Relaxed point defects in CaTi3O7 (Pnma)

Each is one defect in a periodic cell, named by the atoms that it adds and removes. Nearby atoms may have rearranged, and its site needn't be the most stable one. Unless it was free, the lattice is the bulk crystal's, which may come from another functional.

Al in place of one Ca atom (AlCa7O56Ti24, charge +1), loosely relaxed in r2SCAN:
88
Lattice="0 0 -10.7504 10.282 0 -5.3752 0 -10.5528 -5.3752" pbc="T T T"
O 10.031 -9.325 -20.243
Ti 8.534 -10.203 -20.009
O 7.628 -9.266 -18.597
Ti 8.226 -7.916 -17.228
O 9.891 -7.917 -17.041
O 2.065 -9.169 -16.296
O 7.499 -9.294 -16.009
O 7.502 -6.538 -16.008
O 7.912 -3.971 -15.891
O 4.691 -9.767 -14.973
O 4.688 -6.068 -14.972
Ti 3.092 -10.264 -14.921
Ti 3.089 -5.571 -14.92
O 9.986 -9.895 -14.687
O 9.987 -5.937 -14.686
Ti 8.379 -10.367 -14.621
Ti 8.38 -5.464 -14.62
Ti 7.313 -2.582 -14.569
Ca 5.907 -7.916 -14.511
O 5.628 -2.577 -14.459
O 2.744 -4.027 -13.673
O 2.343 -9.282 -13.46
O 2.338 -6.552 -13.46
O 7.945 -3.976 -13.314
O 8.049 -1.218 -13.344
O 7.536 -9.283 -13.189
O 7.534 -6.549 -13.189
O 4.723 -7.915 -12.389
Ca 4.345 -2.618 -12.403
Ti 3.035 -7.916 -12.248
Ti 1.922 -5.073 -12.22
O 0.291 -4.648 -12.236
O 5.494 -4.537 -11.972
O 5.505 -0.701 -12.039
Ti 7.11 -0.227 -11.951
Ti 8.144 -7.915 -11.929
O 9.891 -7.915 -11.885
Ti 7.093 -5.038 -11.909
Ca 9.498 -2.6 -11.813
O 2.41 -9.293 -10.92
O 2.411 -6.542 -10.919
O 2.72 -1.195 -10.863
O 2.801 -3.967 -10.849
O 7.529 -9.253 -10.624
O 7.529 -6.579 -10.624
O 8.004 -4.086 -10.48
O 7.912 -1.308 -10.517
O 0.409 -2.602 -9.707
Ca 0.814 -7.916 -9.649
Ti 2.096 -2.616 -9.6
Ti 3.244 -10.368 -9.537
O 10.031 -6.5 -9.493
Ti 3.243 -5.467 -9.536
O 4.845 -9.874 -9.436
O 4.844 -5.961 -9.434
Ti 8.531 -5.627 -9.259
Ti 7.313 -2.697 -9.194
Ca 5.939 -7.917 -9.059
O 5.629 -2.701 -9.083
O 2.675 -3.992 -8.274
O 2.746 -1.254 -8.298
O 2.356 -9.284 -8.13
O 2.353 -6.549 -8.13
O 8.052 -4.06 -7.97
O 7.944 -1.303 -7.939
O 7.627 -6.566 -7.846
O 4.666 -7.917 -6.97
Ca 4.347 -2.662 -7.027
Ti 2.979 -7.916 -6.912
Ti 1.81 -5.073 -6.873
O 0.293 -0.633 -6.866
O 0.203 -4.614 -6.782
Ti 1.923 -0.209 -6.846
O 5.508 -4.578 -6.665
Ti 7.113 -5.051 -6.575
O 5.496 -0.744 -6.592
Ti 7.095 -0.241 -6.533
Ca 9.498 -2.679 -6.437
O 2.062 -6.663 -5.544
O 2.718 -4.085 -5.486
O 2.803 -1.315 -5.474
O 8.008 -1.193 -5.104
Al 0.609 -7.913 -4.969
O 0.408 -2.676 -4.332
Ti 2.095 -2.665 -4.224
O 2.673 -1.288 -2.899
Ti 1.81 -0.207 -1.497
O 0.202 -0.665 -1.405

Al in place of one Ca atom (AlCa7O56Ti24, charge +1), loosely relaxed in HSE06:
88
Lattice="0 0 -10.7504 10.282 0 -5.3752 0 -10.5528 -5.3752" pbc="T T T"
O 10.003 -9.324 -20.237
Ti 8.527 -10.193 -20.008
O 7.616 -9.274 -18.596
Ti 8.198 -7.916 -17.228
O 9.841 -7.916 -17.035
O 2.034 -9.167 -16.301
O 7.489 -9.299 -16.009
O 7.49 -6.532 -16.009
O 7.925 -3.978 -15.883
O 4.651 -9.742 -14.984
O 4.649 -6.091 -14.983
Ti 3.076 -10.252 -14.927
Ti 3.073 -5.58 -14.926
O 9.951 -9.869 -14.679
O 9.951 -5.964 -14.678
Ti 8.368 -10.356 -14.614
Ti 8.368 -5.476 -14.613
Ti 7.342 -2.583 -14.562
Ca 5.886 -7.916 -14.5
O 5.68 -2.575 -14.448
O 2.76 -4.029 -13.682
O 2.334 -9.292 -13.46
O 2.331 -6.542 -13.459
O 7.957 -3.984 -13.311
O 8.066 -1.21 -13.345
O 7.527 -9.281 -13.175
O 7.525 -6.551 -13.176
O 4.678 -7.916 -12.4
Ca 4.364 -2.619 -12.416
Ti 3.01 -7.917 -12.258
Ti 1.935 -5.06 -12.226
O 0.328 -4.62 -12.239
O 5.53 -4.517 -11.961
O 5.542 -0.726 -12.035
Ti 8.13 -7.916 -11.913
O 9.856 -7.915 -11.864
Ti 7.105 -5.031 -11.903
Ti 7.122 -0.237 -11.948
Ca 9.513 -2.599 -11.8
O 2.399 -9.298 -10.93
O 2.401 -6.536 -10.929
O 2.73 -1.187 -10.866
O 2.815 -3.97 -10.849
O 7.519 -9.258 -10.62
O 7.518 -6.575 -10.62
O 8.017 -4.092 -10.471
O 7.926 -1.301 -10.509
Ca 0.798 -7.916 -9.672
O 0.455 -2.602 -9.717
Ti 2.12 -2.613 -9.607
Ti 3.23 -10.357 -9.542
O 10.002 -6.504 -9.487
Ti 3.23 -5.476 -9.541
O 4.808 -9.851 -9.442
O 4.808 -5.981 -9.44
Ti 8.525 -5.638 -9.258
Ti 7.342 -2.695 -9.187
O 5.68 -2.702 -9.072
Ca 5.919 -7.917 -9.045
O 2.688 -3.995 -8.282
O 2.76 -1.25 -8.308
O 2.337 -9.29 -8.133
O 2.336 -6.543 -8.132
O 8.068 -4.069 -7.97
O 7.958 -1.295 -7.936
O 7.615 -6.558 -7.846
O 4.611 -7.917 -6.978
Ca 4.365 -2.66 -7.04
Ti 2.947 -7.918 -6.919
Ti 1.82 -5.063 -6.878
O 0.329 -0.66 -6.869
Ti 1.936 -0.22 -6.852
O 0.237 -4.588 -6.792
O 5.543 -4.554 -6.66
Ti 7.123 -5.042 -6.573
O 5.533 -0.765 -6.583
Ti 7.108 -0.249 -6.527
Ca 9.514 -2.681 -6.423
O 2.033 -6.666 -5.55
O 2.729 -4.093 -5.491
O 2.815 -1.31 -5.474
O 8.022 -1.187 -5.096
Al 0.576 -7.914 -4.963
O 0.454 -2.678 -4.343
Ti 2.119 -2.668 -4.232
O 2.686 -1.284 -2.908
Ti 1.821 -0.217 -1.503
O 0.237 -0.691 -1.415

Al in place of one Ca atom (AlCa7O56Ti24, atomic moments summing to 0.9 μB), loosely relaxed in HSE06:
88
Lattice="0 0 -10.7504 10.282 0 -5.3752 0 -10.5528 -5.3752" pbc="T T T"
O 10.02 -9.409 -20.267
Ti 8.514 -10.211 -20.013
O 7.627 -9.281 -18.593
Ti 8.181 -7.886 -17.229
O 9.831 -7.888 -17.031
O 2.049 -9.18 -16.31
O 7.453 -9.285 -16.009
O 7.485 -6.529 -15.97
O 7.923 -3.977 -15.871
O 4.646 -9.728 -14.978
O 4.648 -6.095 -14.984
Ti 3.076 -10.251 -14.925
Ti 3.072 -5.59 -14.935
O 9.926 -9.846 -14.672
O 9.972 -5.938 -14.68
Ti 8.339 -10.333 -14.612
Ti 8.378 -5.467 -14.61
Ti 7.339 -2.595 -14.557
Ca 5.908 -7.902 -14.498
O 5.673 -2.582 -14.444
O 2.76 -4.03 -13.687
O 2.33 -9.296 -13.458
O 2.355 -6.539 -13.454
O 7.96 -3.982 -13.307
O 8.064 -1.22 -13.341
O 7.491 -9.273 -13.173
O 7.544 -6.548 -13.195
O 4.673 -7.923 -12.399
Ca 4.384 -2.639 -12.411
Ti 3.008 -7.918 -12.258
O 0.328 -4.608 -12.263
Ti 1.932 -5.059 -12.236
O 5.513 -4.555 -11.98
O 5.543 -0.73 -12.037
Ti 8.128 -7.891 -11.901
O 9.865 -7.945 -11.875
Ti 7.102 -5.044 -11.878
Ti 7.123 -0.227 -11.946
Ca 9.48 -2.61 -11.783
O 2.396 -9.299 -10.928
O 2.392 -6.535 -10.934
O 2.806 -3.97 -10.855
O 2.738 -1.191 -10.865
O 7.498 -6.597 -10.668
O 7.522 -9.274 -10.619
O 7.958 -4.018 -10.501
O 7.924 -1.273 -10.504
Ca 0.774 -7.909 -9.68
O 0.453 -2.599 -9.728
Ti 2.117 -2.613 -9.611
Ti 3.247 -10.347 -9.542
O 10.096 -6.606 -9.465
Ti 3.218 -5.476 -9.545
O 4.813 -9.811 -9.44
O 4.795 -5.975 -9.443
Ti 8.638 -5.608 -9.234
Ti 7.314 -2.7 -9.186
Ca 5.987 -7.867 -9.062
O 5.644 -2.684 -9.083
O 2.677 -3.996 -8.285
O 2.755 -1.252 -8.308
O 2.336 -9.298 -8.14
O 2.331 -6.546 -8.144
O 8.008 -3.993 -7.915
O 7.948 -1.267 -7.939
O 7.559 -6.566 -7.773
Ca 4.376 -2.67 -7.053
O 4.613 -7.921 -6.988
Ti 2.95 -7.917 -6.93
Ti 1.819 -5.071 -6.878
O 0.238 -4.589 -6.771
O 0.337 -0.682 -6.847
Ti 1.938 -0.227 -6.846
Ti 7.104 -5.051 -6.58
O 5.511 -4.569 -6.65
O 5.517 -0.76 -6.585
Ti 7.094 -0.241 -6.531
Ca 9.475 -2.685 -6.438
O 2.072 -6.67 -5.573
O 2.726 -4.092 -5.493
O 2.83 -1.307 -5.474
O 8.008 -1.203 -5.103
Al 0.566 -7.957 -4.971
O 0.467 -2.67 -4.341
Ti 2.132 -2.665 -4.235
O 2.713 -1.285 -2.91
Ti 1.832 -0.228 -1.511
O 0.256 -0.722 -1.436
